Relaxed crystal structures

K3TiCl6 (P21/c), relaxed in r2SCAN+U+rVV10:
{"group": "P2_1/c", "cell": {"a": 12.517, "b": 7.496, "c": 11.935, "beta": 107.91}, "sites": [["K", "4e", 0.0948, 0.0514, 0.357], ["K", "4e", 0.3162, 0.565, 0.2636], ["K", "4e", 0.3193, 0.0718, 0.1181], ["Ti", "2a", 0, 0, 0], ["Ti", "2d", 0.5, 0, 0.5], ["Cl", "4e", 0.0961, 0.2237, 0.6007], ["Cl", "4e", 0.1202, 0.5046, 0.3798], ["Cl", "4e", 0.1297, 0.6831, 0.651], ["Cl", "4e", 0.3499, 0.2083, 0.3957], ["Cl", "4e", 0.3524, 0.7012, 0.008], ["Cl", "4e", 0.4989, 0.6353, 0.8112]]}

Cs2TiCl6 (Fm-3m), relaxed in r2SCAN+U+rVV10:
{"group": "Fm-3m", "cell": {"a": 10.155}, "sites": [["Cs", "8c", 0.25, 0.25, 0.25], ["Ti", "4a", 0, 0, 0], ["Cl", "24e", 0.2322, 0, 0]]}

Na2Ti3Cl8 (R-3m), relaxed in r2SCAN+U+rVV10:
{"group": "R-3m", "cell": {"a": 7.424, "c": 19.481}, "sites": [["Na", "6c", 0, 0, 0.3409], ["Ti", "9d", 0.5, 0, 0.5], ["Cl", "6c", 0, 0, 0.0938], ["Cl", "18h", 0.1605, 0.8395, 0.2409]]}

Li3TiCl6 (C2/m), relaxed in r2SCAN+U+rVV10:
{"group": "C2/m", "cell": {"a": 6.159, "b": 10.875, "c": 6.234, "beta": 109.34}, "sites": [["Ti", "2a", 0, 0, 0], ["Li", "4g", 0, 0.3301, 0], ["Li", "2d", 0, 0.5, 0.5], ["Cl", "4i", 0.7581, 0, 0.234], ["Cl", "8j", 0.2473, 0.1584, 0.2395]]}

LiAg2TiCl6 (C2/m), relaxed in r2SCAN+U+rVV10:
{"group": "C2/m", "cell": {"a": 6.377, "b": 11.765, "c": 6.242, "beta": 110.13}, "sites": [["Ti", "2a", 0, 0, 0], ["Ag", "4g", 0, 0.3218, 0], ["Li", "2d", 0, 0.5, 0.5], ["Cl", "4i", 0.7695, 0, 0.2339], ["Cl", "8j", 0.2381, 0.1454, 0.2564]]}

Ag2TiCl6 (P42/mnm), relaxed in r2SCAN+U+rVV10:
{"group": "P4_2/mnm", "cell": {"a": 6.081, "c": 11.462}, "sites": [["Ti", "2a", 0, 0, 0], ["Ag", "4e", 0, 0, 0.3401], ["Cl", "4f", 0.2727, 0.2727, 0], ["Cl", "8j", 0.3091, 0.3091, 0.3511]]}

TiCl2 (P42/mnm), relaxed in r2SCAN+U+rVV10:
{"group": "P4_2/mnm", "cell": {"a": 5.924, "c": 3.897}, "sites": [["Ti", "2a", 0, 0, 0], ["Cl", "4f", 0.3019, 0.3019, 0]]}

LiAg8Ti4Cl24 (C2/m), relaxed in r2SCAN+U+rVV10:
{"group": "C2/m", "cell": {"a": 13.066, "b": 23.058, "c": 7.13, "beta": 126.67}, "sites": [["Li", "2c", 0, 0, 0.5], ["Ti", "2a", 0, 0, 0], ["Ti", "2b", 0, 0.5, 0], ["Ti", "4e", 0.25, 0.25, 0], ["Ag", "4g", 0, 0.1617, 0], ["Ag", "4g", 0, 0.334, 0], ["Ag", "8j", 0.2693, 0.0877, 0.0737], ["Cl", "4i", 0.2287, 0, 0.2532], ["Cl", "8j", 0.0025, 0.0743, 0.2518], ["Cl", "4i", 0.7232, 0, 0.2088], ["Cl", "8j", 0.0178, 0.4276, 0.2547], ["Cl", "8j", 0.4741, 0.2517, 0.2298], ["Cl", "8j", 0.2588, 0.3279, 0.2265], ["Cl", "8j", 0.2626, 0.1847, 0.2705]]}

LiCd9Ti4Cl26 (R3), relaxed in r2SCAN+U+rVV10:
{"group": "R3", "cell": {"a": 13.869, "c": 17.341}, "sites": [["Li", "3a", 0, 0, 0.5], ["Ti", "3a", 0, 0, -0.0022], ["Ti", "9b", 0.156, 0.6162, -0.005], ["Cd", "9b", 0.0737, 0.3043, -0.0043], ["Cd", "9b", 0.9264, 0.695, 0.0013], ["Cd", "9b", 0.8489, 0.3863, 0.0083], ["Cl", "3a", 0, 0, 0.2514], ["Cl", "3a", 0, 0, 0.7538], ["Cl", "9b", 0.0799, 0.3071, 0.2534], ["Cl", "9b", 0.9262, 0.6983, 0.2513], ["Cl", "9b", 0.1616, 0.617, 0.2515], ["Cl", "9b", 0.8431, 0.3886, 0.2506], ["Cl", "9b", 0.0796, 0.3095, 0.7507], ["Cl", "9b", 0.9179, 0.6808, 0.7471], ["Cl", "9b", 0.1586, 0.6123, 0.7457], ["Cl", "9b", 0.8363, 0.3814, 0.7448]]}

LiCd13Ti6Cl38 (R-3), relaxed in r2SCAN+U+rVV10:
{"group": "R-3", "cell": {"a": 16.717, "c": 17.312}, "sites": [["Li", "3b", 0, 0, 0.5], ["Cd", "3a", 0, 0, 0], ["Cd", "18f", 0.1578, 0.8943, -0.001], ["Cd", "18f", 0.3145, 0.7907, -0.0121], ["Ti", "18f", 0.0517, 0.629, 0.0008], ["Cl", "6c", 0, 0, 0.2429], ["Cl", "18f", 0.1582, 0.8889, 0.2507], ["Cl", "18f", 0.1668, 0.9027, 0.7501], ["Cl", "18f", 0.3156, 0.7858, 0.2549], ["Cl", "18f", 0.3168, 0.7905, 0.7497], ["Cl", "18f", 0.0563, 0.6357, 0.2566], ["Cl", "18f", 0.0464, 0.6304, 0.747]]}

LiCd13Ti6Cl38 (R-3), relaxed in r2SCAN:
{"group": "R-3", "cell": {"a": 16.731, "c": 17.97}, "sites": [["Li", "3b", 0, 0, 0.5], ["Cd", "3a", 0, 0, 0], ["Cd", "18f", 0.1575, 0.8927, -0.0003], ["Cd", "18f", 0.3142, 0.7897, -0.0103], ["Ti", "18f", 0.0503, 0.6261, 0.001], ["Cl", "6c", 0, 0, 0.2456], ["Cl", "18f", 0.158, 0.8891, 0.2537], ["Cl", "18f", 0.1681, 0.906, 0.7457], ["Cl", "18f", 0.3145, 0.7857, 0.2569], ["Cl", "18f", 0.3167, 0.7905, 0.7465], ["Cl", "18f", 0.0566, 0.6368, 0.2598], ["Cl", "18f", 0.045, 0.6321, 0.7432]]}

LiCd13Ti6Cl38 (P1), relaxed in r2SCAN+U+rVV10:
{"group": "P1", "cell": {"a": 11.256, "b": 11.265, "c": 11.258, "alpha": 96.13, "beta": 96.08, "gamma": 96.11}, "sites": [["Li", "1a", 0.316, 0.474, 0.211], ["Cd", "1a", 0.0889, 0.083, 0.097], ["Cd", "1a", 0.9195, 0.9143, 0.9274], ["Cd", "1a", 0.1609, 0.7139, 0.1142], ["Cd", "1a", 0.724, 0.0993, 0.1648], ["Cd", "1a", 0.1037, 0.1541, 0.7347], ["Cd", "1a", 0.833, 0.2603, 0.8971], ["Cd", "1a", 0.2621, 0.8813, 0.8428], ["Cd", "1a", 0.8885, 0.8293, 0.2705], ["Cd", "1a", 0.4689, 0.2082, 0.3203], ["Cd", "1a", 0.2075, 0.3149, 0.4753], ["Cd", "1a", 0.6792, 0.5193, 0.7976], ["Cd", "1a", 0.5207, 0.7812, 0.6874], ["Cd", "1a", 0.7868, 0.6746, 0.529], ["Ti", "1a", 0.0523, 0.5684, 0.3721], ["Ti", "1a", 0.5682, 0.3632, 0.059], ["Ti", "1a", 0.3654, 0.0457, 0.5815], ["Ti", "1a", 0.9414, 0.413, 0.6323], ["Ti", "1a", 0.4154, 0.6174, 0.9528], ["Ti", "1a", 0.623, 0.9377, 0.4245], ["Cl", "1a", 0.2389, 0.2369, 0.2471], ["Cl", "1a", 0.7529, 0.7492, 0.7605], ["Cl", "1a", 0.4075, 0.9826, 0.3661], ["Cl", "1a", 0.9819, 0.3533, 0.4159], ["Cl", "1a", 0.3563, 0.4036, 0.9924], ["Cl", "1a", 0.5825, 0.0034, 0.6409], ["Cl", "1a", 0.008, 0.628, 0.5907], ["Cl", "1a", 0.6333, 0.5799, 0.0176], ["Cl", "1a", 0.9027, 0.4791, 0.8493], ["Cl", "1a", 0.4821, 0.8355, 0.9105], ["Cl", "1a", 0.84, 0.8985, 0.4907], ["Cl", "1a", 0.0906, 0.5011, 0.1589], ["Cl", "1a", 0.5057, 0.1439, 0.0965], ["Cl", "1a", 0.1501, 0.0884, 0.5155], ["Cl", "1a", 0.5657, 0.7199, 0.4683], ["Cl", "1a", 0.7231, 0.4564, 0.575], ["Cl", "1a", 0.4599, 0.5609, 0.7326], ["Cl", "1a", 0.4261, 0.2637, 0.5426], ["Cl", "1a", 0.2681, 0.5281, 0.43], ["Cl", "1a", 0.5268, 0.4228, 0.2741], ["Cl", "1a", 0.0636, 0.2424, 0.9513], ["Cl", "1a", 0.2457, 0.9363, 0.0736], ["Cl", "1a", 0.9419, 0.0614, 0.2554], ["Cl", "1a", 0.927, 0.7403, 0.053], ["Cl", "1a", 0.7443, 0.0408, 0.9329], ["Cl", "1a", 0.0445, 0.9218, 0.7514], ["Cl", "1a", 0.3024, 0.8272, 0.6187], ["Cl", "1a", 0.8318, 0.6071, 0.3105], ["Cl", "1a", 0.6104, 0.2997, 0.8398], ["Cl", "1a", 0.6868, 0.156, 0.3888], ["Cl", "1a", 0.1596, 0.3766, 0.696], ["Cl", "1a", 0.3811, 0.6805, 0.1691], ["Cl", "1a", 0.7888, 0.3197, 0.1195], ["Cl", "1a", 0.3237, 0.105, 0.8004], ["Cl", "1a", 0.1106, 0.7893, 0.333], ["Cl", "1a", 0.1977, 0.6611, 0.8864], ["Cl", "1a", 0.6662, 0.8756, 0.207], ["Cl", "1a", 0.8789, 0.1953, 0.6747]]}
